Relaxed structures from a DFT study of an adatom of O on free-standing monolayer ZrNCl (β)

They can include metastable forms and reference structures, such as a clean host or a free molecule. Learned potentials proposed many of the starting structures, and made any amorphous part.

A slab (Cl54N54OZr54, charge +2, net moment 2 μB), relaxed in r2SCAN+rVV10:
163
Lattice="16.2167 9.3627 0 -16.2167 9.3627 0 0 0 22" pbc="T T F"
Cl -9.014 5.204 7.736
Cl -5.397 5.202 7.735
Cl -1.792 5.195 7.74
Cl 9.022 5.208 7.738
Cl -7.206 8.33 7.733
Cl -3.597 8.329 7.733
Cl 0 8.31 7.737
Cl 3.596 8.307 7.738
Cl 7.205 8.314 7.733
Cl 10.821 8.317 7.739
Cl 1.79 11.439 7.743
Cl 5.4 11.438 7.733
Cl 9.013 11.436 7.735
Cl -9.011 11.456 7.743
Cl -5.395 11.458 7.738
Cl -3.59 2.072 7.753
Cl 0.004 2.067 7.772
Cl 3.583 2.078 7.772
Cl 1.794 5.176 7.757
Cl 5.398 5.197 7.751
Cl -14.422 8.326 7.785
Cl -10.822 8.33 7.751
Cl -1.802 11.453 7.751
Cl -3.585 14.584 7.756
Cl -0.009 14.584 7.772
Cl 3.591 14.57 7.751
Cl -1.788 17.689 7.772
Zr -0.001 4.149 9.541
Zr -7.211 4.164 9.521
Zr -3.609 4.164 9.526
Zr 7.206 4.162 9.531
Zr -9.008 7.285 9.524
Zr -5.407 7.289 9.518
Zr -1.805 7.284 9.519
Zr 1.803 7.276 9.528
Zr 5.4 7.274 9.528
Zr 9.005 7.284 9.519
Zr 12.623 7.289 9.539
Zr -10.805 10.408 9.534
Zr -7.201 10.408 9.522
Zr -3.599 10.412 9.527
Zr -0.001 10.404 9.531
Zr 3.603 10.395 9.522
Zr 7.201 10.401 9.518
Zr 10.806 10.407 9.526
Zr -5.4 13.525 9.528
Zr 1.801 13.516 9.534
Zr 5.404 13.521 9.524
Zr -1.801 1.04 9.559
Zr 3.596 4.145 9.553
Zr -12.611 7.281 9.55
Zr -14.427 10.382 9.589
Zr -1.791 13.539 9.553
Zr 0.012 16.666 9.589
N -0.013 0.008 10.043
N -5.408 3.122 9.989
N -1.802 3.132 10.006
N 1.788 3.094 10.039
N 5.405 3.125 10.006
N -10.811 6.242 9.994
N -7.205 6.245 9.983
N -3.6 6.249 9.985
N -0.004 6.237 9.991
N 3.595 6.229 10.001
N 7.212 6.242 9.991
N 10.815 6.248 9.991
N -12.604 9.366 10.02
N -9 9.368 9.989
N -5.398 9.371 9.984
N -1.8 9.359 9.99
N 1.797 9.352 9.991
N 5.402 9.353 9.984
N 9.005 9.356 9.985
N 12.603 9.357 10.006
N -7.2 12.493 9.991
N -3.596 12.498 10.001
N -0.004 12.482 10.006
N 3.604 12.473 9.989
N 7.206 12.48 9.982
N -1.786 15.631 10.039
N 1.803 15.595 10.021
N -1.839 1.062 11.734
N 3.595 4.15 11.725
N -7.215 4.166 11.692
N -3.619 4.176 11.7
N -0.002 4.179 11.716
N 7.212 4.164 11.705
N -12.608 7.279 11.728
N -9.005 7.285 11.696
N -5.405 7.29 11.691
N -1.799 7.283 11.7
N 1.793 7.276 11.706
N 5.402 7.272 11.699
N 9.01 7.279 11.7
N 12.597 7.275 11.716
N -10.786 10.411 11.708
N -7.197 10.412 11.695
N -3.597 10.411 11.699
N 0 10.398 11.704
N 3.601 10.389 11.695
N 7.202 10.399 11.69
N 10.791 10.408 11.699
N -5.404 13.535 11.705
N -1.796 13.537 11.724
N 1.808 13.498 11.708
N 5.405 13.518 11.695
N -14.411 10.362 11.799
N 0.038 16.661 11.799
Zr -5.421 3.13 12.163
Zr -1.827 3.142 12.181
Zr 1.797 3.11 12.208
Zr 5.413 3.124 12.179
Zr -10.796 6.233 12.161
Zr -7.206 6.245 12.155
Zr -0.004 6.248 12.182
Zr 3.603 6.234 12.172
Zr 7.203 6.24 12.167
Zr 10.803 6.242 12.183
Zr -3.613 6.252 12.162
Zr -12.56 9.369 12.166
Zr -8.987 9.364 12.16
Zr -5.399 9.369 12.157
Zr -1.802 9.368 12.167
Zr 1.802 9.36 12.167
Zr 5.404 9.354 12.157
Zr 8.996 9.366 12.162
Zr 12.582 9.374 12.181
Zr -7.205 12.485 12.167
Zr -3.598 12.489 12.171
Zr 0.001 12.475 12.178
Zr 3.614 12.464 12.16
Zr 7.206 12.481 12.155
Zr -1.794 15.614 12.207
Zr 1.823 15.556 12.166
Zr -0.05 0.029 12.272
Cl -9.006 5.199 13.947
Cl -5.416 5.213 13.949
Cl -7.194 8.33 13.947
Cl -3.599 8.329 13.949
Cl 7.204 8.315 13.949
Cl 5.406 11.428 13.947
Cl 8.995 11.446 13.949
Cl -3.647 2.105 13.963
Cl -0.079 2.247 13.982
Cl -1.825 5.235 13.96
Cl 1.8 5.214 13.971
Cl 5.409 5.201 13.96
Cl 9.006 5.205 13.962
Cl -10.775 8.316 13.966
Cl -0.004 8.324 13.962
Cl 3.599 8.312 13.951
Cl 10.771 8.325 13.96
Cl 14.231 8.305 13.982
Cl -12.595 11.433 13.983
Cl -8.994 11.447 13.957
Cl -1.799 11.442 13.96
Cl 1.806 11.428 13.957
Cl -5.398 11.453 13.951
Cl 3.629 14.534 13.965
Cl -3.615 14.559 13.971
Cl 0.019 14.554 13.983
O 0.771 18.278 14.205
Cl -14.034 8.102 14.267

A slab (Cl54N54OZr54, charge +1, net moment 1 μB), relaxed in r2SCAN+rVV10:
163
Lattice="16.2167 9.3627 0 -16.2167 9.3627 0 0 0 22" pbc="T T F"
Cl 5.403 5.202 7.749
Cl 9.014 5.204 7.75
Cl 7.206 8.329 7.749
Cl -9.01 11.441 7.749
Cl -5.4 11.438 7.749
Cl -0.006 2.063 7.799
Cl 3.596 2.076 7.77
Cl -9.012 5.201 7.756
Cl -5.395 5.189 7.765
Cl -1.799 5.172 7.779
Cl 1.797 5.194 7.763
Cl -10.82 8.322 7.763
Cl -7.204 8.314 7.751
Cl -3.597 8.307 7.756
Cl -0.001 8.32 7.756
Cl 3.599 8.329 7.751
Cl 10.822 8.327 7.768
Cl 14.422 8.327 7.809
Cl -1.796 11.445 7.758
Cl 9.015 11.447 7.759
Cl 12.63 11.431 7.791
Cl 1.796 11.458 7.765
Cl 5.397 11.456 7.756
Cl -3.594 14.571 7.767
Cl -0.002 14.584 7.79
Cl 3.58 14.581 7.778
Cl 1.784 17.689 7.798
Zr 7.208 4.161 9.542
Zr -9.008 7.28 9.548
Zr 1.801 7.284 9.548
Zr 5.403 7.288 9.542
Zr 9.005 7.284 9.546
Zr -7.204 10.397 9.542
Zr -3.602 10.393 9.546
Zr 7.2 10.409 9.547
Zr -5.406 13.518 9.546
Zr 1.801 1.039 9.592
Zr -3.593 4.143 9.578
Zr -7.206 4.161 9.554
Zr 0.002 4.153 9.575
Zr 3.606 4.163 9.551
Zr -12.618 7.287 9.575
Zr -5.4 7.27 9.551
Zr -1.799 7.275 9.556
Zr 12.61 7.28 9.575
Zr -10.808 10.404 9.551
Zr 0.001 10.404 9.554
Zr 3.597 10.414 9.551
Zr 10.806 10.407 9.558
Zr 14.43 10.383 9.621
Zr -1.801 13.517 9.558
Zr 1.792 13.541 9.577
Zr 5.401 13.529 9.556
Zr -0.009 16.667 9.62
N -5.404 3.122 10.025
N 1.806 3.126 10.029
N 5.409 3.123 10.007
N -10.808 6.243 10.014
N -7.204 6.238 10.01
N -3.598 6.226 10.021
N 0.002 6.243 10.014
N 3.604 6.247 10.004
N 7.204 6.244 10.001
N 10.807 6.239 10.012
N -12.606 9.364 10.029
N -9.005 9.36 10.005
N -5.403 9.352 10.004
N -1.799 9.358 10.011
N 1.801 9.367 10.009
N 5.399 9.37 10.004
N 9.001 9.365 10.008
N 12.604 9.363 10.043
N -7.208 12.479 10.001
N -3.606 12.475 10.008
N 0.002 12.484 10.025
N 3.593 12.496 10.021
N 7.205 12.488 10.011
N -1.806 15.596 10.043
N 0.011 0.006 10.075
N -1.793 3.091 10.063
N 1.781 15.627 10.062
N -3.598 4.149 11.749
N -7.21 4.162 11.727
N 0.002 4.176 11.733
N 3.621 4.175 11.723
N 7.214 4.165 11.714
N -12.599 7.276 11.733
N -9.001 7.282 11.719
N -5.401 7.275 11.722
N -1.802 7.28 11.727
N 1.806 7.289 11.719
N 5.407 7.29 11.714
N 9.002 7.283 11.717
N 12.6 7.274 11.748
N -10.79 10.411 11.723
N -7.2 10.4 11.714
N -3.604 10.391 11.719
N 0 10.401 11.727
N 3.6 10.41 11.722
N 7.197 10.408 11.719
N 10.785 10.41 11.732
N -5.408 13.516 11.716
N -1.809 13.497 11.732
N 1.795 13.535 11.748
N 5.404 13.525 11.727
N 1.835 1.059 11.768
N 14.408 10.361 11.828
N -0.039 16.658 11.826
Zr -5.412 3.126 12.199
Zr -1.791 3.113 12.228
Zr 1.82 3.143 12.203
Zr 5.416 3.127 12.183
Zr -10.804 6.243 12.187
Zr -7.206 6.242 12.183
Zr -3.6 6.236 12.191
Zr 0.005 6.247 12.187
Zr 7.203 6.243 12.174
Zr 10.792 6.23 12.179
Zr 3.609 6.251 12.179
Zr -12.584 9.367 12.203
Zr -8.998 9.362 12.179
Zr -5.404 9.354 12.178
Zr -1.801 9.357 12.184
Zr 1.803 9.364 12.183
Zr 5.398 9.368 12.178
Zr 8.986 9.364 12.18
Zr 12.561 9.367 12.189
Zr -7.208 12.478 12.174
Zr -3.614 12.462 12.18
Zr 0.001 12.475 12.198
Zr 3.601 12.489 12.191
Zr 7.203 12.487 12.184
Zr -1.824 15.557 12.189
Zr 1.8 15.617 12.227
Zr -16.169 9.388 12.32
Cl 3.648 2.107 13.992
Cl 0.084 2.245 14.013
Cl -9.006 5.202 13.981
Cl -5.411 5.203 13.986
Cl -1.803 5.214 13.992
Cl 1.827 5.238 13.981
Cl 5.419 5.214 13.975
Cl 9.005 5.198 13.973
Cl -14.23 8.314 14.014
Cl -10.767 8.326 13.981
Cl -7.198 8.322 13.976
Cl -3.604 8.32 13.979
Cl 0.003 8.324 13.981
Cl 3.608 8.33 13.976
Cl 7.199 8.325 13.974
Cl 10.766 8.312 13.99
Cl -8.991 11.449 13.975
Cl -5.408 11.434 13.974
Cl -1.809 11.429 13.983
Cl 1.801 11.438 13.986
Cl 5.403 11.444 13.979
Cl 8.993 11.443 13.983
Cl 12.592 11.43 14.011
Cl -3.636 14.528 13.989
Cl -0.021 14.552 14.01
Cl 3.614 14.557 13.992
O -0.781 18.259 14.236
Cl -2.199 17.454 14.251

A slab (Cl54N54OZr54), relaxed in r2SCAN+rVV10:
163
Lattice="16.2167 9.3627 0 -16.2167 9.3627 0 0 0 22" pbc="T T F"
Cl 5.404 5.203 7.749
Cl 9.014 5.205 7.749
Cl 7.206 8.33 7.749
Cl -9.009 11.441 7.749
Cl -5.4 11.438 7.748
Cl -0.007 2.063 7.796
Cl 3.596 2.076 7.769
Cl -9.012 5.201 7.756
Cl -5.395 5.188 7.764
Cl -1.8 5.171 7.778
Cl 1.797 5.194 7.762
Cl -10.82 8.322 7.762
Cl -7.203 8.314 7.751
Cl -3.596 8.307 7.756
Cl -0.002 8.321 7.755
Cl 3.599 8.331 7.751
Cl 10.822 8.327 7.766
Cl 14.421 8.326 7.806
Cl -1.796 11.446 7.758
Cl 9.014 11.447 7.758
Cl 12.629 11.431 7.789
Cl 1.795 11.46 7.764
Cl 5.396 11.458 7.756
Cl -3.594 14.571 7.765
Cl -0.003 14.585 7.789
Cl 3.578 14.582 7.778
Cl 1.783 17.689 7.796
Zr 7.207 4.161 9.55
Zr 5.402 7.288 9.55
Zr -7.204 10.397 9.55
Zr 1.8 1.039 9.599
Zr -3.593 4.143 9.585
Zr -7.206 4.162 9.562
Zr 0.002 4.153 9.582
Zr 3.605 4.163 9.56
Zr -12.619 7.288 9.582
Zr -9.008 7.281 9.556
Zr -5.4 7.27 9.559
Zr -1.799 7.275 9.564
Zr 1.801 7.284 9.556
Zr 9.005 7.285 9.553
Zr 12.61 7.28 9.581
Zr -10.809 10.404 9.56
Zr -3.602 10.394 9.554
Zr 0.001 10.404 9.562
Zr 3.596 10.415 9.559
Zr 7.2 10.41 9.554
Zr 10.805 10.408 9.565
Zr 14.431 10.383 9.628
Zr -5.406 13.519 9.553
Zr -1.801 13.517 9.565
Zr 1.791 13.543 9.585
Zr 5.4 13.53 9.564
Zr -0.009 16.669 9.627
N -5.404 3.121 10.028
N 1.805 3.126 10.031
N 5.409 3.123 10.009
N -10.808 6.243 10.016
N -7.204 6.238 10.012
N -3.598 6.226 10.023
N 0.002 6.244 10.016
N 3.604 6.247 10.007
N 7.204 6.244 10.003
N 10.807 6.24 10.014
N -12.607 9.363 10.032
N -9.004 9.361 10.007
N -5.402 9.353 10.007
N -1.799 9.359 10.014
N 1.8 9.368 10.012
N 5.398 9.371 10.007
N 9.001 9.365 10.01
N 12.603 9.363 10.045
N -7.207 12.48 10.003
N -3.606 12.475 10.01
N 0.001 12.485 10.027
N 3.592 12.497 10.023
N 7.205 12.488 10.014
N -1.807 15.596 10.045
N 0.011 0.006 10.078
N -1.793 3.09 10.065
N 1.779 15.628 10.065
N -7.21 4.162 11.731
N 0.001 4.176 11.736
N 3.62 4.175 11.727
N 7.214 4.165 11.717
N -12.6 7.276 11.737
N -9.001 7.282 11.722
N -5.401 7.275 11.726
N -1.802 7.281 11.731
N 1.805 7.29 11.722
N 5.407 7.29 11.718
N 9.002 7.284 11.72
N -10.791 10.411 11.727
N -7.199 10.401 11.718
N -3.605 10.392 11.723
N -0.001 10.401 11.731
N 3.6 10.411 11.726
N 7.197 10.408 11.723
N 10.784 10.41 11.736
N -5.408 13.517 11.72
N -1.81 13.498 11.735
N 5.404 13.524 11.731
N 1.834 1.059 11.772
N -3.598 4.149 11.753
N 12.6 7.275 11.752
N 14.406 10.362 11.832
N 1.794 13.535 11.753
N -0.04 16.658 11.831
Zr -5.413 3.126 12.197
Zr -1.791 3.113 12.227
Zr 1.82 3.143 12.201
Zr 5.416 3.127 12.181
Zr -10.805 6.244 12.185
Zr -7.206 6.242 12.182
Zr -3.6 6.236 12.19
Zr 0.005 6.247 12.185
Zr 7.203 6.243 12.173
Zr 10.792 6.231 12.178
Zr 3.609 6.252 12.177
Zr -12.585 9.367 12.201
Zr -8.998 9.363 12.177
Zr -5.405 9.354 12.176
Zr -1.801 9.357 12.183
Zr 1.803 9.364 12.182
Zr 5.398 9.368 12.176
Zr 8.986 9.364 12.179
Zr 12.562 9.368 12.187
Zr -7.209 12.479 12.173
Zr -3.614 12.463 12.179
Zr 0.001 12.475 12.197
Zr 3.6 12.49 12.19
Zr 7.203 12.487 12.183
Zr -1.823 15.558 12.187
Zr 1.8 15.618 12.227
Zr 0.047 0.026 12.315
Cl 3.649 2.107 13.999
Cl 0.084 2.246 14.019
Cl -9.006 5.202 13.988
Cl -5.411 5.204 13.994
Cl -1.804 5.215 13.999
Cl 1.827 5.239 13.987
Cl 5.42 5.214 13.981
Cl 9.005 5.199 13.98
Cl -14.231 8.314 14.019
Cl -10.767 8.326 13.987
Cl -7.199 8.323 13.983
Cl -3.605 8.321 13.987
Cl 0.002 8.325 13.987
Cl 3.609 8.33 13.983
Cl 7.2 8.325 13.981
Cl 10.766 8.312 13.998
Cl -8.991 11.449 13.981
Cl -5.408 11.435 13.981
Cl -1.81 11.43 13.991
Cl 1.801 11.438 13.994
Cl 5.403 11.443 13.987
Cl 8.994 11.443 13.991
Cl 12.59 11.431 14.019
Cl -3.636 14.529 13.997
Cl -0.022 14.55 14.019
Cl 3.614 14.556 13.999
O -0.783 18.27 14.245
Cl 14.019 8.094 14.252

A slab (Cl54N54OZr54), relaxed in HSE06:
163
Lattice="16.2183 9.3637 0 -16.2183 9.3637 0 0 0 22" pbc="T T F"
Cl -0.007 2.062 7.8
Cl 3.595 2.076 7.773
Cl -5.396 5.188 7.766
Cl -1.8 5.17 7.781
Cl 1.797 5.193 7.765
Cl 5.405 5.202 7.753
Cl 9.016 5.206 7.754
Cl -10.822 8.323 7.765
Cl -7.205 8.315 7.753
Cl -3.598 8.308 7.757
Cl -0.002 8.321 7.757
Cl 3.599 8.33 7.753
Cl 7.207 8.329 7.751
Cl 10.823 8.328 7.769
Cl 14.422 8.326 7.812
Cl -9.011 11.443 7.753
Cl -5.402 11.44 7.751
Cl -1.797 11.447 7.759
Cl 9.015 11.447 7.76
Cl 12.63 11.431 7.792
Cl 1.795 11.46 7.766
Cl 5.396 11.458 7.757
Cl -3.595 14.573 7.769
Cl -0.004 14.586 7.792
Cl 3.577 14.583 7.78
Cl 7.205 14.565 7.757
Cl 1.782 17.69 7.8
Zr 5.402 7.288 9.55
Zr -7.206 10.398 9.55
Zr 1.799 1.039 9.601
Zr -3.594 4.143 9.584
Zr -7.208 4.162 9.56
Zr 0.002 4.153 9.582
Zr 3.605 4.162 9.561
Zr 7.207 4.161 9.551
Zr -12.621 7.289 9.582
Zr -9.01 7.281 9.555
Zr -5.401 7.271 9.557
Zr -1.8 7.275 9.562
Zr 1.801 7.284 9.555
Zr 9.006 7.285 9.554
Zr 12.612 7.281 9.583
Zr -10.812 10.404 9.56
Zr -3.603 10.395 9.553
Zr 0 10.404 9.56
Zr 3.596 10.414 9.557
Zr 7.2 10.41 9.553
Zr 10.806 10.409 9.564
Zr 14.432 10.384 9.629
Zr -5.407 13.521 9.554
Zr -1.801 13.517 9.564
Zr 1.791 13.543 9.584
Zr 5.4 13.531 9.562
Zr -0.009 16.67 9.629
N -5.405 3.121 10.018
N 1.804 3.126 10.025
N 5.409 3.123 10.003
N -10.809 6.243 10.007
N -7.205 6.239 10.003
N -3.6 6.227 10.014
N 0.001 6.245 10.007
N 3.604 6.247 9.999
N 7.205 6.245 9.996
N 10.81 6.241 10.008
N -12.609 9.364 10.025
N -9.006 9.362 9.999
N -5.404 9.354 9.998
N -1.8 9.359 10.004
N 1.8 9.368 10.002
N 5.399 9.371 9.998
N 9.001 9.366 10.002
N 12.603 9.364 10.038
N -7.208 12.481 9.996
N -3.607 12.476 10.002
N 0.001 12.486 10.018
N 3.593 12.497 10.014
N 7.205 12.489 10.004
N -1.807 15.596 10.038
N 0.01 0.006 10.072
N -1.794 3.09 10.057
N 1.779 15.629 10.057
N -7.212 4.162 11.712
N -3.6 4.15 11.734
N 0 4.178 11.719
N 3.619 4.175 11.711
N 7.214 4.165 11.702
N -12.6 7.275 11.719
N -9.003 7.282 11.704
N -5.403 7.276 11.708
N -1.804 7.281 11.712
N 1.805 7.29 11.704
N 5.407 7.29 11.701
N 9.004 7.284 11.704
N 12.604 7.277 11.738
N -10.793 10.411 11.711
N -7.201 10.402 11.701
N -3.606 10.393 11.705
N -0.001 10.401 11.712
N 3.6 10.41 11.708
N 7.198 10.408 11.705
N 10.785 10.411 11.718
N -5.409 13.519 11.704
N -1.81 13.498 11.718
N 1.794 13.534 11.734
N 5.404 13.525 11.712
N 1.833 1.058 11.758
N 14.405 10.364 11.815
N -0.04 16.657 11.814
Zr 7.203 6.244 12.148
Zr -7.21 12.48 12.148
Zr -5.415 3.127 12.171
Zr -1.793 3.115 12.202
Zr 1.818 3.143 12.178
Zr 5.415 3.127 12.157
Zr -10.806 6.243 12.159
Zr -7.208 6.243 12.156
Zr -3.602 6.237 12.164
Zr 0.004 6.248 12.159
Zr 10.795 6.232 12.155
Zr 3.609 6.251 12.153
Zr -12.587 9.367 12.178
Zr -9 9.363 12.153
Zr -5.406 9.355 12.151
Zr -1.802 9.358 12.157
Zr 1.802 9.364 12.155
Zr 5.398 9.368 12.151
Zr 8.986 9.365 12.154
Zr 12.561 9.371 12.163
Zr -3.615 12.464 12.154
Zr 0.001 12.475 12.171
Zr 3.601 12.489 12.164
Zr 7.203 12.488 12.157
Zr -1.822 15.557 12.163
Zr 1.801 15.617 12.202
Zr 0.045 0.026 12.293
Cl 3.65 2.107 13.972
Cl 0.08 2.251 13.99
Cl -9.008 5.202 13.958
Cl -5.414 5.205 13.964
Cl -1.806 5.217 13.971
Cl 1.826 5.239 13.959
Cl 5.42 5.215 13.954
Cl 9.007 5.2 13.952
Cl -14.229 8.308 13.99
Cl -10.768 8.325 13.959
Cl -7.2 8.323 13.954
Cl -3.606 8.321 13.958
Cl 0.001 8.325 13.958
Cl 3.608 8.331 13.954
Cl 7.2 8.326 13.953
Cl 10.768 8.315 13.97
Cl -5.408 11.436 13.953
Cl -1.81 11.429 13.962
Cl 1.801 11.437 13.964
Cl 5.403 11.444 13.957
Cl 8.993 11.445 13.962
Cl 12.585 11.437 13.99
Cl -8.992 11.45 13.954
Cl -3.634 14.532 13.97
Cl -0.021 14.544 13.99
Cl 3.615 14.555 13.97
Cl 14.034 8.102 14.249
O -0.787 18.271 14.212

A slab (Cl54N54OZr54, charge -1, net moment 1 μB), relaxed in r2SCAN+rVV10:
163
Lattice="16.2167 9.3627 0 -16.2167 9.3627 0 0 0 22" pbc="T T F"
Cl -3.581 2.067 7.717
Cl -0.001 2.076 7.729
Cl 3.581 2.067 7.716
Cl -8.999 5.196 7.667
Cl -5.384 5.189 7.68
Cl -1.793 5.178 7.703
Cl 1.793 5.179 7.702
Cl 5.384 5.19 7.679
Cl 8.999 5.196 7.667
Cl -10.823 8.326 7.692
Cl -7.199 8.321 7.668
Cl -3.59 8.321 7.678
Cl 0 8.328 7.683
Cl 3.59 8.321 7.678
Cl 7.199 8.322 7.668
Cl 10.823 8.327 7.692
Cl -9.023 11.44 7.676
Cl -5.396 11.447 7.674
Cl 5.396 11.448 7.674
Cl 9.023 11.44 7.677
Cl -1.792 11.462 7.695
Cl 1.791 11.462 7.695
Cl -3.588 14.574 7.702
Cl 0 14.588 7.732
Cl 3.587 14.574 7.702
Cl -1.804 17.681 7.729
Cl 1.803 17.68 7.729
Zr -3.586 4.142 9.514
Zr 0 4.148 9.527
Zr 3.586 4.143 9.513
Zr -7.195 4.155 9.483
Zr 7.194 4.155 9.483
Zr -12.611 7.284 9.52
Zr -8.998 7.278 9.48
Zr -5.391 7.277 9.483
Zr -1.797 7.284 9.495
Zr 1.796 7.284 9.495
Zr 5.391 7.277 9.483
Zr 8.998 7.278 9.48
Zr 12.611 7.283 9.52
Zr -10.825 10.398 9.506
Zr -7.207 10.4 9.48
Zr -3.596 10.412 9.492
Zr 0 10.42 9.504
Zr 3.596 10.413 9.492
Zr 7.207 10.4 9.481
Zr 10.825 10.398 9.506
Zr -5.41 13.522 9.487
Zr 5.409 13.523 9.487
Zr -1.796 13.55 9.528
Zr 1.796 13.55 9.528
Zr -14.448 10.374 9.573
Zr 14.449 10.374 9.574
Zr 0 16.683 9.583
N 5.396 3.117 9.949
N -10.787 6.231 9.934
N -7.19 6.235 9.927
N -3.593 6.233 9.944
N 3.593 6.234 9.944
N 7.189 6.235 9.926
N 10.786 6.231 9.934
N 0 6.25 9.948
N -9.007 9.361 9.933
N -5.398 9.362 9.931
N -1.797 9.371 9.945
N 1.797 9.371 9.944
N 5.398 9.363 9.931
N 9.007 9.361 9.933
N -7.217 12.479 9.929
N -3.599 12.492 9.95
N 3.599 12.492 9.95
N 7.216 12.48 9.93
N -5.396 3.116 9.95
N -1.792 3.099 9.997
N 1.791 3.101 9.996
N -16.216 9.361 9.975
N -12.619 9.359 9.986
N 12.619 9.359 9.987
N 0 12.499 9.973
N -1.803 15.623 10.004
N 1.802 15.623 10.004
N 7.204 4.16 11.65
N -8.982 7.278 11.64
N -5.396 7.283 11.648
N 5.396 7.284 11.648
N 8.981 7.278 11.64
N -7.198 10.401 11.645
N 7.198 10.401 11.646
N -5.419 13.512 11.65
N -7.204 4.159 11.65
N -3.605 4.162 11.678
N 0 4.19 11.674
N 3.605 4.162 11.677
N -12.563 7.261 11.661
N -1.804 7.294 11.659
N 1.803 7.294 11.659
N 12.562 7.26 11.661
N -10.791 10.406 11.67
N -3.603 10.405 11.657
N 0 10.412 11.67
N 3.602 10.406 11.657
N 10.79 10.406 11.671
N -1.806 13.529 11.694
N 1.806 13.529 11.693
N 5.418 13.512 11.65
N -14.415 10.386 11.784
N 14.416 10.384 11.786
N -0.001 16.648 11.779
Zr 5.407 3.12 12.121
Zr -10.784 6.234 12.105
Zr -7.195 6.239 12.099
Zr -3.599 6.243 12.113
Zr 3.599 6.243 12.113
Zr 7.194 6.239 12.098
Zr 10.783 6.233 12.105
Zr 0 6.252 12.118
Zr -8.993 9.358 12.104
Zr -5.4 9.362 12.101
Zr -1.801 9.369 12.114
Zr 1.801 9.37 12.114
Zr 5.4 9.362 12.101
Zr 8.993 9.358 12.104
Zr -7.213 12.479 12.101
Zr -3.611 12.486 12.118
Zr 0 12.496 12.142
Zr 3.61 12.486 12.118
Zr 7.213 12.48 12.101
Zr 10.809 12.483 12.122
Zr -1.798 3.119 12.162
Zr 1.798 3.119 12.161
Zr -12.587 9.355 12.157
Zr 12.587 9.355 12.158
Zr -1.819 15.616 12.174
Zr 1.818 15.617 12.174
Zr 0.001 0.008 12.461
Cl -8.989 5.195 13.913
Cl -5.415 5.213 13.922
Cl 5.415 5.214 13.922
Cl 8.989 5.195 13.913
Cl -1.824 5.251 13.933
Cl 1.824 5.252 13.933
Cl -10.686 8.313 13.919
Cl -7.183 8.322 13.91
Cl -3.608 8.33 13.92
Cl 0 8.332 13.927
Cl 3.607 8.33 13.919
Cl 7.183 8.322 13.91
Cl 10.684 8.313 13.92
Cl -8.986 11.448 13.92
Cl -5.414 11.433 13.916
Cl -1.81 11.431 13.934
Cl 1.81 11.431 13.934
Cl 5.413 11.433 13.916
Cl 8.985 11.448 13.92
Cl -3.663 14.506 13.931
Cl 3.662 14.508 13.931
Cl 0.001 2.363 14.004
Cl -12.559 11.469 13.959
Cl 12.559 11.469 13.96
Cl 0 14.544 13.972
Cl -13.926 8.169 14.052
Cl 13.919 8.165 14.055
O -0.01 18.149 14.333
